Relaxed structures: Fm-3m LiI(100) on P42/mnm SnO2(110)

5 cells of LiI(100) on 4 of SnO2(110), with [031] along [1-12]; the film is strained by +0.7% and −4.0% in the plane and +1.4% along its normal. The learned potential PET-MAD placed the film on the substrate, for up to three pairs of terminations. DFT then relaxed up to 6 Å on each side of the interface, with the rest of the substrate held and the rest of the film rigid, and the same atoms of each slab alone.

The interface (35 I, 35 Li, 96 O and 48 Sn atoms), relaxed in r2SCAN+rVV10:
214
Lattice="6.4097 6.7203 0 -6.4097 6.7203 0 0 0 53.76" pbc="T T F"
O -0.001 0 6.557
O -3.206 6.721 6.557
O -0.001 6.721 6.557
O 3.204 6.721 6.557
O -1.602 2.111 7.73
O 1.602 2.111 7.73
O -1.603 4.6 7.727
O 1.602 4.6 7.727
Sn -4.808 6.716 7.722
Sn -1.603 6.716 7.722
Sn 1.602 6.716 7.722
Sn 4.807 6.716 7.722
O -1.602 8.831 7.73
O 1.602 8.831 7.73
O -1.603 11.32 7.727
O 1.602 11.32 7.727
Sn -0.001 3.356 7.993
Sn -3.206 10.076 7.993
Sn -0.001 10.076 7.993
Sn 3.204 10.076 7.993
O -3.203 6.716 9.17
O 0.001 6.716 9.17
O 3.206 6.716 9.17
O 0.001 13.437 9.17
O -0.001 3.359 9.986
O 3.204 3.359 9.986
O 0 10.08 9.986
O 3.204 10.08 9.986
Sn -3.205 6.718 11.216
Sn 0 6.718 11.216
Sn 3.205 6.718 11.216
Sn 0 13.438 11.216
Sn -1.603 3.358 11.306
Sn 1.602 3.358 11.306
O -4.807 5.403 11.264
O -1.602 5.403 11.264
O 1.602 5.403 11.264
O 4.807 5.403 11.264
O -4.807 8.033 11.263
O -1.602 8.033 11.263
O 1.602 8.033 11.263
O 4.807 8.033 11.263
Sn -1.603 10.078 11.306
Sn 1.602 10.078 11.306
O -3.205 3.36 12.562
O 0 3.36 12.562
O 3.205 3.36 12.562
O 0 10.08 12.562
O 0 0 13.31
O -3.205 6.72 13.31
O 0 6.72 13.31
O 3.205 6.72 13.31
O -1.602 2.054 14.616
O 1.602 2.054 14.616
Sn -3.205 3.36 14.616
Sn 0 3.36 14.616
Sn 3.205 3.36 14.616
O -1.602 4.666 14.616
O 1.602 4.666 14.616
Sn -4.807 6.72 14.616
Sn -1.602 6.72 14.616
Sn 1.602 6.72 14.616
Sn 4.807 6.72 14.616
O -1.602 8.774 14.616
O 1.602 8.774 14.616
Sn 0 10.08 14.616
O -1.602 11.386 14.616
O 1.602 11.386 14.616
O 0 0 15.922
O -3.205 6.72 15.922
O 0 6.72 15.922
O 3.205 6.72 15.922
O -3.205 3.36 16.67
O 0 3.36 16.67
O 3.205 3.36 16.67
O 0 10.08 16.67
Sn 0 0 17.976
Sn -1.602 3.36 17.976
Sn 1.602 3.36 17.976
O -4.807 5.414 17.976
O -1.602 5.414 17.976
O 1.602 5.414 17.976
O 4.807 5.414 17.976
Sn -3.205 6.72 17.976
Sn 0 6.72 17.976
Sn 3.205 6.72 17.976
O -4.807 8.026 17.976
O -1.602 8.026 17.976
O 1.602 8.026 17.976
O 4.807 8.026 17.976
Sn -1.602 10.08 17.976
Sn 1.602 10.08 17.976
O -3.205 3.36 19.282
O 0 3.36 19.282
O 3.205 3.36 19.282
O 0 10.08 19.282
O 0 0 20.03
O -3.205 6.72 20.03
O 0 6.72 20.03
O 3.205 6.72 20.03
O 1.608 2.046 21.324
O -1.604 2.051 21.337
Sn 0.009 3.359 21.328
O -1.602 4.671 21.337
O 1.606 4.671 21.307
Sn -1.62 6.722 21.321
Sn 1.602 6.721 21.257
Sn 4.824 6.721 21.321
O -1.603 8.771 21.343
O 1.598 8.771 21.308
Sn 3.195 10.085 21.328
O -1.602 11.392 21.342
O 1.596 11.397 21.324
Sn 3.205 3.361 21.377
Sn -4.807 6.721 21.362
Sn -0.001 10.082 21.377
O 0.031 6.741 22.583
O 3.173 6.704 22.583
O -3.195 6.734 22.674
O 6.4 6.711 22.674
O 0.043 3.38 23.354
O 3.194 3.388 23.432
O 0.01 10.059 23.433
O 3.16 10.068 23.354
Sn -1.603 3.365 24.609
O -1.547 5.458 24.635
Sn 0.011 6.738 24.559
Sn 3.193 6.712 24.559
O 4.751 7.993 24.632
Sn -3.19 6.721 24.749
Sn 6.394 6.729 24.748
Sn 1.57 3.35 24.813
O -4.808 5.448 24.755
O 4.75 5.437 24.775
O -4.807 8.003 24.752
O -1.546 8.012 24.774
Sn -1.603 10.085 24.828
Sn 1.633 10.1 24.814
O 1.591 5.464 24.858
O 1.614 7.987 24.859
O -0.109 3.326 25.966
O -3.097 3.406 25.966
O -3.238 10.037 26.045
O 0.032 10.136 26.046
Li -1.603 3.376 27.377
I -2.844 6.591 27.61
I 6.044 6.869 27.607
Li -3.672 9.509 27.757
Li 0.459 10.678 27.755
I 0.848 4.763 28.905
I 2.348 8.707 28.905
Li 3.347 5.982 29.271
Li -0.152 7.489 29.271
I -1.607 10.096 29.344
Li 0.948 4.6 31.905
Li 2.243 8.882 31.9
I -1.609 3.38 32.089
I 3.535 6.132 32.062
I -0.342 7.346 32.062
I -4.19 8.701 32.076
I 0.973 11.497 32.078
Li -1.609 10.102 32.197
Li -0.293 0.741 32.346
Li -2.926 6.023 32.346
I -0.327 0.692 35.134
Li -1.608 3.38 35.134
I 0.955 4.724 35.134
I -2.89 6.068 35.134
Li 3.519 6.068 35.134
Li -0.327 7.412 35.134
Li -4.172 8.756 35.134
I 2.237 8.756 35.134
I -1.608 10.1 35.134
Li 0.955 11.444 35.134
Li -0.327 0.692 38.159
I -1.608 3.38 38.159
Li 0.955 4.724 38.159
Li -2.89 6.068 38.159
I 3.519 6.068 38.159
I -0.327 7.412 38.159
I -4.172 8.756 38.159
Li 2.237 8.756 38.159
Li -1.608 10.1 38.159
I 0.955 11.444 38.159
I -0.327 0.692 41.185
Li -1.608 3.38 41.185
I 0.955 4.724 41.185
I -2.89 6.068 41.185
Li 3.519 6.068 41.185
Li -0.327 7.412 41.185
Li -4.172 8.756 41.185
I 2.237 8.756 41.185
I -1.608 10.1 41.185
Li 0.955 11.444 41.185
I -1.616 3.374 44.13
I 3.512 6.062 44.13
I -0.334 7.407 44.13
I -4.18 8.751 44.13
I 0.948 11.439 44.13
Li -0.332 0.693 44.298
Li 0.95 4.725 44.298
Li -2.896 6.069 44.298
Li 2.232 8.758 44.298
Li -1.614 10.102 44.298
Li -1.602 3.386 46.939
Li 3.525 6.074 46.939
Li -0.32 7.418 46.939
Li -4.166 8.763 46.939
Li 0.962 11.451 46.939
I -0.319 0.692 47.229
I 0.963 4.724 47.229
I -2.883 6.068 47.229
I 2.245 8.757 47.229
I -1.601 10.101 47.229

The strained slab of Fm-3m LiI(100) alone (35 I and 35 Li atoms), relaxed in r2SCAN+rVV10:
70
Lattice="6.4097 6.7203 0 -6.4097 6.7203 0 0 0 32" pbc="T T F"
I -0.322 0.7 6.913
I 0.955 4.733 6.927
I -2.893 6.071 6.923
I 2.24 8.766 6.929
I -1.609 10.108 6.924
Li -1.609 3.397 7.224
Li 3.521 6.082 7.231
Li -0.334 7.438 7.232
Li -4.177 8.771 7.236
Li 0.951 11.462 7.239
Li -0.329 0.71 9.864
Li 0.951 4.745 9.86
Li -2.893 6.089 9.863
Li 2.239 8.774 9.859
Li -1.61 10.119 9.858
I -1.609 3.394 10.036
I 3.519 6.079 10.038
I -0.328 7.428 10.038
I -4.175 8.772 10.035
I 0.955 11.455 10.033
I -0.329 0.704 12.992
Li -1.611 3.392 12.992
I 0.953 4.736 12.992
I -2.893 6.08 12.992
Li 3.517 6.08 12.992
Li -0.329 7.424 12.992
Li -4.175 8.768 12.992
I 2.235 8.768 12.992
I -1.611 10.112 12.992
Li 0.953 11.456 12.992
Li -0.329 0.704 16.018
I -1.611 3.392 16.018
Li 0.953 4.736 16.018
Li -2.893 6.08 16.018
I 3.517 6.08 16.018
I -0.329 7.424 16.018
I -4.175 8.768 16.018
Li 2.235 8.768 16.018
Li -1.611 10.112 16.018
I 0.953 11.456 16.018
I -0.329 0.704 19.043
Li -1.611 3.392 19.043
I 0.953 4.736 19.043
I -2.893 6.08 19.043
Li 3.517 6.08 19.043
Li -0.329 7.424 19.043
Li -4.175 8.768 19.043
I 2.235 8.768 19.043
I -1.611 10.112 19.043
Li 0.953 11.456 19.043
I -1.619 3.387 21.988
I 3.509 6.075 21.988
I -0.337 7.419 21.988
I -4.183 8.763 21.988
I 0.945 11.451 21.988
Li -0.335 0.706 22.157
Li 0.947 4.738 22.157
Li -2.899 6.082 22.157
Li 2.229 8.77 22.157
Li -1.617 10.114 22.157
Li -1.605 3.399 24.797
Li 3.523 6.087 24.797
Li -0.323 7.431 24.797
Li -4.169 8.775 24.797
Li 0.959 11.463 24.797
I -0.322 0.705 25.087
I 0.96 4.737 25.087
I -2.885 6.081 25.087
I 2.242 8.769 25.087
I -1.604 10.113 25.087
